Relaxed structures: Im-3m Ta(110) on I4/m CsAgO(101)

16 cells of Ta(110) on 2 of CsAgO(101), with [1-1-2] along [1-1-1]; the film is strained by +1.2% and −3.5% in the plane and +1.4% along its normal. The learned potential PET-MAD placed the film on the substrate, for up to three pairs of terminations. DFT then relaxed up to 6 Å on each side of the interface, with the rest of the substrate held and the rest of the film rigid, and the same atoms of each slab alone.

The interface (Ag32Cs32O32Ta80), relaxed in r2SCAN+rVV10:
176
Lattice="7.7886 0 0 2.4274 15.3868 0 0 0 46.08" pbc="T T F"
Cs 4.313 5.48 6.979
Cs 5.527 13.174 6.979
O 6.623 5.734 8.217
O 7.837 13.428 8.217
Cs 2.631 2.254 8.693
Cs 3.845 9.947 8.693
Ag 8.546 5.417 8.774
Ag 9.759 13.11 8.774
Ag 6.587 7.633 8.928
Ag 7.801 15.326 8.928
O 2.7 5.091 9.415
O 3.913 12.784 9.415
O 5.312 1.82 9.722
O 6.526 9.514 9.722
Ag 2.633 6.966 10.27
Ag 3.847 14.659 10.27
Ag 7.232 1.496 10.387
Ag 8.445 9.19 10.387
Cs 5.394 4.532 10.692
Cs 6.608 12.225 10.692
O 1.357 1.165 11.075
O 2.571 8.858 11.075
Cs 1.526 3.895 12.217
Cs 2.74 11.589 12.217
Cs 4.071 0.832 12.294
Cs 5.284 8.525 12.294
O 4.195 3.571 13.391
O 5.409 11.265 13.391
Cs 0.264 0.233 13.855
Cs 1.477 7.927 13.855
Ag 6.075 3.278 14.144
Ag 4.185 5.477 14.139
Ag 7.289 10.972 14.144
Ag 5.399 13.17 14.139
O 7.956 2.992 14.9
O 4.181 7.381 14.889
O 9.169 10.685 14.9
O 5.395 15.074 14.889
Ag 7.952 4.896 15.65
Ag 6.062 7.094 15.644
Ag 9.166 12.589 15.65
Ag 7.276 14.788 15.644
Cs 2.871 2.446 15.933
Cs 4.085 10.139 15.933
O 7.942 6.801 16.397
O 9.156 14.495 16.397
Cs 6.846 1.827 17.525
Cs 2.863 6.471 17.518
Cs 8.06 9.52 17.525
Cs 4.077 14.165 17.518
O 1.768 1.497 18.646
O 2.981 9.19 18.646
Cs 6.839 5.852 19.11
Cs 8.052 13.546 19.11
Ag 3.648 1.204 19.399
Ag 1.757 3.402 19.394
Ag 4.861 8.897 19.399
Ag 2.971 11.095 19.394
O 1.754 5.306 20.144
O 2.968 12.999 20.144
O 5.528 0.917 20.155
O 6.742 8.611 20.155
Ag 5.525 2.821 20.905
Ag 3.634 5.02 20.899
Ag 6.738 10.515 20.905
Ag 4.848 12.713 20.899
Cs 0.444 0.371 21.188
Cs 1.657 8.065 21.188
O 5.514 4.727 21.652
O 6.728 12.42 21.652
Cs 5.503 7.482 22.738
Cs 9.506 12.052 22.748
Cs 8.232 4.3 22.791
Cs 6.904 15.155 22.821
O 8.146 7.03 23.7
O 9.654 14.748 23.836
Cs 4.575 4.037 24.357
Cs 6.013 11.647 24.364
Ag 2.196 6.761 24.598
Ag 8.215 8.893 24.567
Ag 3.726 14.422 24.641
Ag 7.162 1.26 24.651
O 7.112 3.145 25.362
O 3.978 6.673 25.514
O 8.46 10.663 25.488
O 5.571 14.218 25.457
Cs 3.483 9.774 26.032
Cs 2.608 1.699 26.288
Cs 6.796 6.114 26.276
Cs 8.552 13.537 26.334
Ag 7.945 9.695 27.429
Ag 7.058 2.681 27.474
Ag 2.969 6.762 27.483
Ag 5.141 13.722 27.531
O 2.386 3.503 28.607
O 3.059 10.499 28.683
Ta 1.433 5.006 29.695
Ta 1.345 7.848 29.694
Ta 4.038 11.992 29.713
Ta 3.977 0.178 29.819
Ta 6.457 1.189 29.792
Ta 1.234 2.138 29.763
Ta 3.964 3.096 29.797
Ta 6.557 4.147 29.84
Ta 6.575 7.049 29.817
Ta 3.932 8.99 29.788
Ta 6.517 9.881 29.822
Ta 9.148 10.811 29.816
Ta 6.644 12.71 29.771
Ta 3.797 14.79 29.769
Ta 4.083 6.051 29.874
Ta 9.102 13.699 29.91
Ta 5.185 13.713 32.045
Ta 0.098 0.28 32.101
Ta 2.682 1.208 32.081
Ta 5.281 2.17 32.134
Ta 7.863 3.149 32.101
Ta 2.673 4.091 32.096
Ta 7.873 6.04 32.075
Ta 2.668 6.981 32.069
Ta 5.255 7.944 32.107
Ta 7.848 8.913 32.086
Ta 2.638 9.859 32.127
Ta 5.198 10.844 32.09
Ta 7.813 11.784 32.148
Ta 2.622 12.757 32.1
Ta 7.754 14.667 32.131
Ta 5.285 5.054 32.162
Ta 4.025 0.25 34.451
Ta 6.61 1.212 34.451
Ta 1.407 2.173 34.451
Ta 3.993 3.135 34.451
Ta 6.579 4.097 34.451
Ta 1.376 5.058 34.451
Ta 3.961 6.02 34.451
Ta 6.547 6.982 34.451
Ta 1.344 7.943 34.451
Ta 3.93 8.905 34.451
Ta 6.515 9.867 34.451
Ta 9.101 10.829 34.451
Ta 3.898 11.79 34.451
Ta 6.484 12.752 34.451
Ta 9.069 13.714 34.451
Ta 3.866 14.675 34.451
Ta 0.132 0.253 36.837
Ta 2.718 1.215 36.837
Ta 5.304 2.176 36.837
Ta 7.889 3.138 36.837
Ta 2.686 4.1 36.837
Ta 5.272 5.062 36.837
Ta 7.858 6.023 36.837
Ta 2.655 6.985 36.837
Ta 5.24 7.947 36.837
Ta 7.826 8.908 36.837
Ta 2.623 9.87 36.837
Ta 5.209 10.832 36.837
Ta 7.794 11.793 36.837
Ta 2.591 12.755 36.837
Ta 5.177 13.717 36.837
Ta 7.763 14.678 36.837
Ta 4.027 0.255 39.08
Ta 6.613 1.217 39.08
Ta 1.41 2.179 39.08
Ta 3.995 3.14 39.08
Ta 6.581 4.102 39.08
Ta 1.378 5.064 39.08
Ta 3.964 6.025 39.08
Ta 6.549 6.987 39.08
Ta 1.346 7.949 39.08
Ta 3.932 8.91 39.08
Ta 6.518 9.872 39.08
Ta 9.103 10.834 39.08
Ta 3.9 11.795 39.08
Ta 6.486 12.757 39.08
Ta 9.072 13.719 39.08
Ta 3.869 14.68 39.08

The strained slab of Im-3m Ta(110) alone (Ta80), relaxed in r2SCAN+rVV10:
80
Lattice="7.7886 0 0 2.4274 15.3868 0 0 0 22.4" pbc="T T F"
Ta 4.017 0.238 6.595
Ta 6.603 1.2 6.595
Ta 1.4 2.161 6.595
Ta 3.985 3.123 6.595
Ta 6.571 4.085 6.595
Ta 1.368 5.046 6.595
Ta 3.954 6.008 6.595
Ta 6.539 6.97 6.595
Ta 1.337 7.932 6.595
Ta 3.922 8.894 6.595
Ta 6.508 9.855 6.595
Ta 9.094 10.817 6.595
Ta 3.891 11.779 6.595
Ta 6.476 12.739 6.595
Ta 9.062 13.702 6.595
Ta 3.859 14.663 6.595
Ta 0.122 0.238 8.86
Ta 2.708 1.2 8.86
Ta 5.294 2.162 8.86
Ta 7.879 3.123 8.86
Ta 2.676 4.085 8.86
Ta 5.262 5.047 8.86
Ta 7.848 6.009 8.86
Ta 2.645 6.97 8.86
Ta 5.23 7.932 8.86
Ta 7.816 8.893 8.86
Ta 2.613 9.856 8.86
Ta 5.199 10.817 8.86
Ta 7.784 11.779 8.86
Ta 2.581 12.741 8.86
Ta 5.167 13.702 8.86
Ta 7.753 14.664 8.86
Ta 4.017 0.239 11.201
Ta 6.602 1.2 11.201
Ta 1.399 2.162 11.201
Ta 3.985 3.124 11.201
Ta 6.571 4.085 11.201
Ta 1.368 5.047 11.201
Ta 3.953 6.009 11.201
Ta 6.539 6.97 11.201
Ta 1.336 7.932 11.201
Ta 3.922 8.894 11.201
Ta 6.507 9.855 11.201
Ta 9.093 10.817 11.201
Ta 3.89 11.779 11.201
Ta 6.476 12.74 11.201
Ta 9.061 13.702 11.201
Ta 3.858 14.664 11.201
Ta 0.124 0.242 13.587
Ta 2.71 1.203 13.587
Ta 5.296 2.165 13.587
Ta 7.881 3.127 13.587
Ta 2.678 4.088 13.587
Ta 5.264 5.05 13.587
Ta 7.85 6.012 13.587
Ta 2.647 6.974 13.587
Ta 5.232 7.935 13.587
Ta 7.818 8.897 13.587
Ta 2.615 9.858 13.587
Ta 5.201 10.82 13.587
Ta 7.787 11.782 13.587
Ta 2.584 12.743 13.587
Ta 5.169 13.705 13.587
Ta 7.755 14.667 13.587
Ta 4.019 0.244 15.83
Ta 6.605 1.206 15.83
Ta 1.402 2.167 15.83
Ta 3.987 3.129 15.83
Ta 6.573 4.091 15.83
Ta 1.37 5.052 15.83
Ta 3.956 6.014 15.83
Ta 6.541 6.976 15.83
Ta 1.338 7.937 15.83
Ta 3.924 8.899 15.83
Ta 6.51 9.861 15.83
Ta 9.095 10.822 15.83
Ta 3.893 11.784 15.83
Ta 6.478 12.746 15.83
Ta 9.064 13.707 15.83
Ta 3.861 14.669 15.83

The interface (Ag32Cs32O32Ta80), relaxed in r2SCAN+rVV10:
176
Lattice="7.7886 0 0 2.4274 15.3868 0 0 0 46.08" pbc="T T F"
Cs 6.077 3.4 6.935
Cs 7.29 11.093 6.935
O 6.687 5.649 8.171
O 7.9 13.342 8.171
Cs 2.63 2.259 8.651
Ag 6.675 7.599 8.723
Cs 3.844 9.952 8.651
Ag 7.889 15.293 8.723
Ag 8.553 5.32 8.892
Ag 9.767 13.013 8.892
O 5.441 1.873 9.364
O 6.655 9.567 9.364
O 2.617 4.971 9.684
O 3.831 12.665 9.684
Ag 7.285 1.523 10.22
Ag 8.499 9.216 10.22
Ag 2.596 6.918 10.343
Ag 3.81 14.611 10.343
Cs 5.315 4.619 10.646
Cs 6.529 12.312 10.646
O 1.355 1.166 11.03
O 2.569 8.859 11.03
Cs 4.095 0.885 12.171
Cs 5.309 8.578 12.171
Cs 1.469 3.879 12.254
Cs 2.682 11.573 12.254
O 4.195 3.571 13.346
O 5.409 11.265 13.346
Cs 0.264 0.233 13.81
Cs 1.477 7.927 13.81
Ag 6.075 3.278 14.099
Ag 4.185 5.477 14.094
Ag 7.289 10.972 14.099
Ag 5.399 13.17 14.094
O 4.181 7.381 14.844
O 5.395 15.074 14.844
O 7.956 2.992 14.855
O 9.169 10.685 14.855
Ag 7.952 4.896 15.605
Ag 6.062 7.094 15.599
Ag 9.166 12.589 15.605
Ag 7.276 14.788 15.599
Cs 2.871 2.446 15.888
Cs 4.085 10.139 15.888
O 7.942 6.801 16.352
O 9.156 14.495 16.352
Cs 6.846 1.827 17.48
Cs 2.863 6.471 17.474
Cs 8.06 9.52 17.48
Cs 4.077 14.165 17.474
O 1.768 1.497 18.601
O 2.981 9.19 18.601
Cs 6.839 5.852 19.066
Cs 8.052 13.546 19.066
Ag 1.757 3.402 19.349
Ag 2.971 11.095 19.349
Ag 3.648 1.204 19.354
Ag 4.861 8.897 19.354
O 5.528 0.917 20.11
O 1.754 5.306 20.099
O 6.742 8.611 20.11
O 2.968 12.999 20.099
Ag 5.525 2.821 20.86
Ag 3.634 5.02 20.854
Ag 6.738 10.515 20.86
Ag 4.848 12.713 20.854
Cs 0.444 0.371 21.143
Cs 1.657 8.065 21.143
O 5.514 4.727 21.607
O 6.728 12.42 21.607
Cs 8.15 4.332 22.715
Cs 5.431 7.499 22.68
Cs 9.494 12.108 22.743
Cs 6.831 15.163 22.793
O 8.033 7.048 23.655
O 9.636 14.825 23.793
Cs 4.425 3.971 24.222
Cs 5.919 11.653 24.313
Ag 8.152 8.929 24.491
Ag 6.959 1.299 24.606
Ag 2.066 6.74 24.559
Ag 3.705 14.566 24.651
O 6.791 3.154 25.399
O 8.435 10.719 25.368
O 5.541 14.21 25.41
O 3.846 6.622 25.459
Cs 3.457 9.692 26.048
Cs 6.603 6.166 26.24
Cs 1.762 2.652 26.263
Cs 8.484 13.598 26.268
Ag 6.159 2.676 27.432
Ag 2.8 6.611 27.432
Ag 8.079 9.85 27.37
Ag 5.122 13.847 27.487
O 3.039 1.779 28.642
O 4.748 10.217 28.571
Ta 9.037 7.975 29.623
Ta 4.027 0.304 29.698
Ta 4.2 3.198 29.689
Ta 1.458 5.134 29.747
Ta 3.829 8.734 29.733
Ta 6.446 9.9 29.702
Ta 3.92 11.721 29.689
Ta 6.666 1.173 29.789
Ta 6.764 4.122 29.776
Ta 4.056 5.934 29.757
Ta 6.559 7.034 29.839
Ta 9.09 10.858 29.807
Ta 6.523 12.814 29.787
Ta 9.096 13.7 29.813
Ta 3.802 14.635 29.796
Ta 1.46 2.207 29.853
Ta 5.35 2.171 32.046
Ta 2.746 4.1 32.031
Ta 2.668 6.995 32.004
Ta 2.642 9.865 32.047
Ta 5.186 13.715 32.04
Ta 0.155 0.256 32.114
Ta 2.767 1.214 32.092
Ta 7.923 3.153 32.121
Ta 5.334 5.047 32.064
Ta 7.895 6.046 32.076
Ta 5.239 7.941 32.069
Ta 7.831 8.921 32.053
Ta 5.204 10.832 32.068
Ta 7.803 11.785 32.087
Ta 2.61 12.755 32.07
Ta 7.776 14.656 32.059
Ta 4.052 0.255 34.414
Ta 6.638 1.216 34.414
Ta 1.435 2.178 34.414
Ta 4.021 3.14 34.414
Ta 6.606 4.101 34.414
Ta 1.403 5.063 34.414
Ta 3.989 6.025 34.414
Ta 6.574 6.986 34.414
Ta 1.372 7.948 34.414
Ta 3.957 8.91 34.414
Ta 6.543 9.871 34.414
Ta 9.128 10.833 34.414
Ta 3.925 11.795 34.414
Ta 6.511 12.756 34.414
Ta 9.097 13.718 34.414
Ta 3.894 14.68 34.414
Ta 0.16 0.258 36.8
Ta 2.746 1.219 36.8
Ta 5.331 2.181 36.8
Ta 7.917 3.143 36.8
Ta 2.714 4.104 36.8
Ta 5.3 5.066 36.8
Ta 7.885 6.028 36.8
Ta 2.682 6.989 36.8
Ta 5.268 7.951 36.8
Ta 7.853 8.913 36.8
Ta 2.651 9.874 36.8
Ta 5.236 10.836 36.8
Ta 7.822 11.798 36.8
Ta 2.619 12.759 36.8
Ta 5.205 13.721 36.8
Ta 7.79 14.683 36.8
Ta 4.054 0.26 39.043
Ta 6.64 1.221 39.043
Ta 1.437 2.183 39.043
Ta 4.023 3.145 39.043
Ta 6.608 4.106 39.043
Ta 1.405 5.068 39.043
Ta 3.991 6.03 39.043
Ta 6.577 6.992 39.043
Ta 1.374 7.953 39.043
Ta 3.959 8.915 39.043
Ta 6.545 9.877 39.043
Ta 9.131 10.838 39.043
Ta 3.928 11.8 39.043
Ta 6.513 12.761 39.043
Ta 9.099 13.723 39.043
Ta 3.896 14.685 39.043
